Relaxed structures from a DFT study of CC(CF3)O adsorbed on Rh(111)

They can include metastable forms and reference structures, such as a clean host or a free molecule. Learned potentials proposed many of the starting structures, and made any amorphous part.

A slab (C3F3ORh64), relaxed in rev-vdW-DF2 with the first 32 atoms held:
71
Lattice="10.7803 0 0 -5.3901 9.336 0 0 0 25" pbc="T T F"
Rh 0 1.556 6
Rh 2.695 1.556 6
Rh 5.39 1.556 6
Rh 8.085 1.556 6
Rh -1.347 3.89 6
Rh 1.347 3.89 6
Rh 4.043 3.89 6
Rh 6.738 3.89 6
Rh -2.695 6.224 6
Rh 0 6.224 6
Rh 2.695 6.224 6
Rh 5.39 6.224 6
Rh -4.043 8.558 6
Rh -1.348 8.558 6
Rh 1.348 8.558 6
Rh 4.043 8.558 6
Rh 1.347 0.778 8.2
Rh 4.043 0.778 8.2
Rh 6.738 0.778 8.2
Rh 9.433 0.778 8.2
Rh 0 3.112 8.2
Rh 2.695 3.112 8.2
Rh 5.39 3.112 8.2
Rh 8.085 3.112 8.2
Rh -1.347 5.446 8.2
Rh 1.347 5.446 8.2
Rh 4.043 5.446 8.2
Rh 6.738 5.446 8.2
Rh -2.695 7.78 8.2
Rh 0 7.78 8.2
Rh 2.695 7.78 8.2
Rh 5.39 7.78 8.2
Rh 4.039 2.33 10.346
Rh -0.015 9.327 10.343
Rh 0 0.008 10.366
Rh 2.698 0.011 10.377
Rh 8.076 0.006 10.363
Rh -1.35 2.337 10.373
Rh 1.361 2.336 10.378
Rh 6.728 2.346 10.373
Rh -0.008 4.662 10.364
Rh 2.694 4.668 10.364
Rh 5.388 4.669 10.368
Rh 8.05 4.654 10.412
Rh -1.362 6.999 10.362
Rh 1.339 6.999 10.363
Rh 4.038 7.003 10.362
Rh 6.731 7.007 10.368
Rh 5.462 1.488 12.547
Rh 8.1 1.548 12.534
Rh 0.016 1.56 12.542
Rh -1.354 3.888 12.537
Rh 1.305 3.922 12.527
Rh 4.018 3.963 12.544
Rh -2.706 6.231 12.53
Rh -0.012 6.227 12.528
Rh 2.675 6.25 12.529
Rh 5.38 6.273 12.526
Rh -1.352 8.519 12.528
Rh 1.343 8.546 12.536
Rh -4.036 8.587 12.538
Rh 4.042 8.573 12.524
Rh 2.696 1.566 12.686
Rh 6.729 3.898 12.678
C 4.188 2.348 13.75
C 4.678 3.443 14.581
O 5.96 3.748 14.614
F 2.557 3.672 15.659
C 3.868 3.995 15.756
F 3.961 5.342 15.829
F 4.333 3.486 16.919

A slab (C3F3ORh64), relaxed in rev-vdW-DF2 with the first 32 atoms held:
71
Lattice="10.7803 0 0 -5.3901 9.336 0 0 0 25" pbc="T T F"
Rh 0 1.556 6
Rh 2.695 1.556 6
Rh 5.39 1.556 6
Rh 8.085 1.556 6
Rh -1.347 3.89 6
Rh 1.347 3.89 6
Rh 4.043 3.89 6
Rh 6.738 3.89 6
Rh -2.695 6.224 6
Rh 0 6.224 6
Rh 2.695 6.224 6
Rh 5.39 6.224 6
Rh -4.043 8.558 6
Rh -1.348 8.558 6
Rh 1.348 8.558 6
Rh 4.043 8.558 6
Rh 1.347 0.778 8.2
Rh 4.043 0.778 8.2
Rh 6.738 0.778 8.2
Rh 9.433 0.778 8.2
Rh 0 3.112 8.2
Rh 2.695 3.112 8.2
Rh 5.39 3.112 8.2
Rh 8.085 3.112 8.2
Rh -1.347 5.446 8.2
Rh 1.347 5.446 8.2
Rh 4.043 5.446 8.2
Rh 6.738 5.446 8.2
Rh -2.695 7.78 8.2
Rh 0 7.78 8.2
Rh 2.695 7.78 8.2
Rh 5.39 7.78 8.2
Rh -0.003 0.004 10.366
Rh 2.701 0.005 10.369
Rh 5.379 0.004 10.362
Rh 8.078 0.005 10.364
Rh 1.352 2.341 10.366
Rh 4.035 2.336 10.355
Rh 6.724 2.339 10.369
Rh 9.427 2.337 10.371
Rh -0.001 4.669 10.362
Rh 2.69 4.662 10.367
Rh 5.386 4.661 10.374
Rh 8.077 4.669 10.363
Rh -1.352 7.007 10.361
Rh 1.343 7.006 10.37
Rh 4.038 7.003 10.365
Rh 6.73 7.007 10.366
Rh -0.003 1.557 12.537
Rh 8.082 1.559 12.537
Rh -1.356 3.894 12.53
Rh 1.303 3.917 12.529
Rh 6.764 3.912 12.531
Rh -2.702 6.23 12.527
Rh -0.007 6.232 12.53
Rh 2.692 6.23 12.536
Rh 5.381 6.235 12.534
Rh -1.353 8.524 12.529
Rh -4.049 8.568 12.536
Rh 1.34 8.564 12.537
Rh 4.035 8.563 12.53
Rh 2.65 1.543 12.611
Rh 5.43 1.533 12.61
Rh 4.032 3.942 12.604
C 4.057 2.345 13.778
C 3.962 2.42 15.251
F 5.874 3.866 15.57
F 6.16 1.716 15.887
O 2.93 2.224 15.864
C 5.277 2.735 16.035
F 5.033 2.898 17.337

A slab (C3F3ORh64), relaxed in rev-vdW-DF2 with the first 32 atoms held:
71
Lattice="10.7803 0 0 -5.3901 9.336 0 0 0 25" pbc="T T F"
Rh 0 1.556 6
Rh 2.695 1.556 6
Rh 5.39 1.556 6
Rh 8.085 1.556 6
Rh -1.347 3.89 6
Rh 1.347 3.89 6
Rh 4.043 3.89 6
Rh 6.738 3.89 6
Rh -2.695 6.224 6
Rh 0 6.224 6
Rh 2.695 6.224 6
Rh 5.39 6.224 6
Rh -4.043 8.558 6
Rh -1.348 8.558 6
Rh 1.348 8.558 6
Rh 4.043 8.558 6
Rh 1.347 0.778 8.2
Rh 4.043 0.778 8.2
Rh 6.738 0.778 8.2
Rh 9.433 0.778 8.2
Rh 0 3.112 8.2
Rh 2.695 3.112 8.2
Rh 5.39 3.112 8.2
Rh 8.085 3.112 8.2
Rh -1.347 5.446 8.2
Rh 1.347 5.446 8.2
Rh 4.043 5.446 8.2
Rh 6.738 5.446 8.2
Rh -2.695 7.78 8.2
Rh 0 7.78 8.2
Rh 2.695 7.78 8.2
Rh 5.39 7.78 8.2
Rh 5.395 4.683 10.34
Rh 2.687 0.013 10.376
Rh 10.771 0.002 10.37
Rh -1.349 2.337 10.363
Rh 1.351 2.332 10.369
Rh 4.035 2.332 10.362
Rh 6.731 2.339 10.362
Rh -2.699 4.679 10.362
Rh -0.007 4.674 10.358
Rh 2.7 4.662 10.351
Rh -1.351 7.01 10.364
Rh 1.359 6.985 10.394
Rh 4.014 6.985 10.404
Rh 6.723 7.012 10.365
Rh -0.006 9.333 10.368
Rh 2.688 9.33 10.364
Rh -0.053 1.541 12.539
Rh 5.424 1.528 12.532
Rh 8.076 1.556 12.524
Rh -1.383 3.895 12.526
Rh 6.729 3.898 12.528
Rh -2.716 6.242 12.527
Rh -0.052 6.245 12.523
Rh 5.391 6.221 12.527
Rh -4.05 8.586 12.533
Rh -1.377 8.592 12.538
Rh 1.332 8.559 12.535
Rh 4.031 8.554 12.531
Rh 1.251 3.916 12.569
Rh 4.114 3.864 12.558
Rh 2.684 1.582 12.709
Rh 2.669 6.211 12.671
C 2.737 3.257 13.802
C 2.04 4.243 14.607
O 2.419 5.508 14.614
F 0.746 2.558 15.699
C 1.143 3.849 15.782
F 0.037 4.625 15.841
F 1.813 3.999 16.946

A slab (C3F3ORh64), relaxed in rev-vdW-DF2 with the first 32 atoms held:
71
Lattice="10.7803 0 0 -5.3901 9.336 0 0 0 25" pbc="T T F"
Rh 0 1.556 6
Rh 2.695 1.556 6
Rh 5.39 1.556 6
Rh 8.085 1.556 6
Rh -1.347 3.89 6
Rh 1.347 3.89 6
Rh 4.043 3.89 6
Rh 6.738 3.89 6
Rh -2.695 6.224 6
Rh 0 6.224 6
Rh 2.695 6.224 6
Rh 5.39 6.224 6
Rh -4.043 8.558 6
Rh -1.348 8.558 6
Rh 1.348 8.558 6
Rh 4.043 8.558 6
Rh 1.347 0.778 8.2
Rh 4.043 0.778 8.2
Rh 6.738 0.778 8.2
Rh 9.433 0.778 8.2
Rh 0 3.112 8.2
Rh 2.695 3.112 8.2
Rh 5.39 3.112 8.2
Rh 8.085 3.112 8.2
Rh -1.347 5.446 8.2
Rh 1.347 5.446 8.2
Rh 4.043 5.446 8.2
Rh 6.738 5.446 8.2
Rh -2.695 7.78 8.2
Rh 0 7.78 8.2
Rh 2.695 7.78 8.2
Rh 5.39 7.78 8.2
Rh 2.682 0.005 10.369
Rh 5.385 0.003 10.371
Rh 8.089 0.007 10.366
Rh 10.773 0.002 10.355
Rh 1.343 2.327 10.374
Rh 4.034 2.335 10.363
Rh 6.736 2.336 10.362
Rh 9.428 2.329 10.367
Rh -0.005 4.669 10.365
Rh 2.687 4.673 10.366
Rh 5.386 4.674 10.362
Rh 8.081 4.672 10.37
Rh -1.355 7.007 10.364
Rh 1.345 7.006 10.366
Rh 4.048 7.007 10.37
Rh 6.727 7.006 10.362
Rh 2.722 1.578 12.53
Rh 5.382 1.56 12.53
Rh 8.04 1.583 12.529
Rh -1.35 3.896 12.536
Rh 1.339 3.901 12.534
Rh 4.036 3.896 12.527
Rh 6.731 3.898 12.53
Rh -2.703 6.23 12.538
Rh -0.007 6.229 12.53
Rh 2.688 6.234 12.536
Rh 5.385 6.191 12.529
Rh -1.35 8.562 12.537
Rh 1.345 8.559 12.537
Rh -0.01 1.607 12.605
Rh -4.003 8.535 12.611
Rh 3.996 8.545 12.611
C 0.013 0.01 13.778
C 10.7 0.078 15.252
F 1.829 1.532 15.564
F -3.271 8.72 15.892
O 4.282 9.206 15.867
C 1.235 0.403 16.034
F 0.99 0.573 17.335

A slab (C3F3ORh64), relaxed in rev-vdW-DF2 with the first 32 atoms held:
71
Lattice="10.7803 0 0 -5.3901 9.336 0 0 0 25" pbc="T T F"
Rh 0 1.556 6
Rh 2.695 1.556 6
Rh 5.39 1.556 6
Rh 8.085 1.556 6
Rh -1.347 3.89 6
Rh 1.347 3.89 6
Rh 4.043 3.89 6
Rh 6.738 3.89 6
Rh -2.695 6.224 6
Rh 0 6.224 6
Rh 2.695 6.224 6
Rh 5.39 6.224 6
Rh -4.043 8.558 6
Rh -1.348 8.558 6
Rh 1.348 8.558 6
Rh 4.043 8.558 6
Rh 1.347 0.778 8.2
Rh 4.043 0.778 8.2
Rh 6.738 0.778 8.2
Rh 9.433 0.778 8.2
Rh 0 3.112 8.2
Rh 2.695 3.112 8.2
Rh 5.39 3.112 8.2
Rh 8.085 3.112 8.2
Rh -1.347 5.446 8.2
Rh 1.347 5.446 8.2
Rh 4.043 5.446 8.2
Rh 6.738 5.446 8.2
Rh -2.695 7.78 8.2
Rh 0 7.78 8.2
Rh 2.695 7.78 8.2
Rh 5.39 7.78 8.2
Rh 0.005 0.009 10.376
Rh 2.685 0.007 10.367
Rh 5.384 0.004 10.364
Rh 8.083 0.003 10.366
Rh -1.346 2.342 10.363
Rh 1.34 2.339 10.355
Rh 4.032 2.34 10.366
Rh 6.732 2.336 10.37
Rh -0.006 4.662 10.364
Rh 2.691 4.66 10.372
Rh 5.383 4.669 10.363
Rh 8.083 4.668 10.361
Rh -4.047 7.009 10.364
Rh -1.352 7.005 10.37
Rh 1.343 7.002 10.366
Rh 4.035 7.006 10.366
Rh 5.386 1.559 12.538
Rh 8.083 1.555 12.536
Rh -1.393 3.916 12.527
Rh 4.069 3.911 12.532
Rh 6.729 3.892 12.53
Rh -2.701 6.229 12.53
Rh -0.001 6.224 12.536
Rh 2.685 6.227 12.536
Rh 5.383 6.227 12.527
Rh -4.047 8.524 12.531
Rh -1.35 8.557 12.536
Rh 1.34 8.562 12.53
Rh 4.031 8.561 12.536
Rh -0.046 1.541 12.614
Rh 2.739 1.531 12.601
Rh 1.339 3.936 12.61
C 1.355 2.319 13.778
C 1.489 2.356 15.25
F -3.705 9.307 15.587
F -0.292 0.876 15.865
O 1.905 3.321 15.86
C 1.039 1.081 16.035
F 1.285 1.208 17.34
